Crystal record: Al2Si2TeS (P2/m)

Al2Si2TeS was derived from AlSiTe (R-3m; itself a constructed crystal) by replacing 50% of the Te by S in an ordered pattern.

r2SCAN+rVV10: meta-GGA DFT (our DFT code), gave the structure
HSE06: hybrid DFT (VASP), at the r2SCAN+rVV10 geometry
rVV10: plane-wave DFT (our DFT code), relaxed for itself

Computing times, on virtual CPUs of a shared AMD EPYC server
Method | k-points | One run
r2SCAN+rVV10 (our DFT code) | 6×4×2 | 46 s on 1 CPU
r2SCAN+rVV10 (VASP) | 6×4×2 | not given
rVV10 (our DFT code) | 6×4×2 | 45 s on 1 CPU
r2SCAN+rVV10 (our DFT code, second run) | 6×4×2 | 38 s on 1 CPU
HSE06 (VASP) | 3×2×1 | not given
RS-DDH (our DFT code) | 3×2×1 | 32 s on 1 CPU
One run is the wall time to compute the 12-atom cell from scratch, at fixed geometry with those k-points, plus any analysis of its bands, orbitals and charges, which differs between methods. One run of RS-DDH (our DFT code) leaves out the run for its permittivity.

Spin-orbit coupling is left out of the properties listed below, though the crystal holds Te. The formation energy's elemental references include the S8 molecule.

Property | r2SCAN+rVV10 | HSE06 | rVV10
Band gap (eV) | 1.27 | 1.65 | 0.98
Formation energy (eV/atom) | −0.503 | n/a | −0.466
Volume per atom (Å³) | 24.40 | n/a | 24.92
Bulk modulus (GPa) | n/a | n/a | 38
Harmonic-mean electron mass (m_e) | n/a | n/a | 0.348
Harmonic-mean hole mass (m_e) | 0.43 | n/a | 0.35

In r2SCAN+rVV10 the gap is indirect; the valence edge is mainly Si p, Te p and S p.

At 0 K, r2SCAN+rVV10 finds no imaginary vibration at the zone centre.

The crystal is monoclinic (P2/m). Its primitive cell in fractional coordinates:
a, b, c = 3.86, 6.623, 11.828 Å; α, β, γ = 104.46°, 90°, 90°
Al 0 0.7319 0.2531
Al 0.5 0.2096 0.2539
Al 0.5 0.7904 0.7461
Al 0 0.2681 0.7469
Si 0 0.8173 0.465
Si 0.5 0.3177 0.4661
Si 0.5 0.6823 0.5339
Si 0 0.1827 0.535
S 0.5 0.1475 0.8241
S 0.5 0.8525 0.1759
Te 0 0.6669 0.8654
Te 0 0.3331 0.1346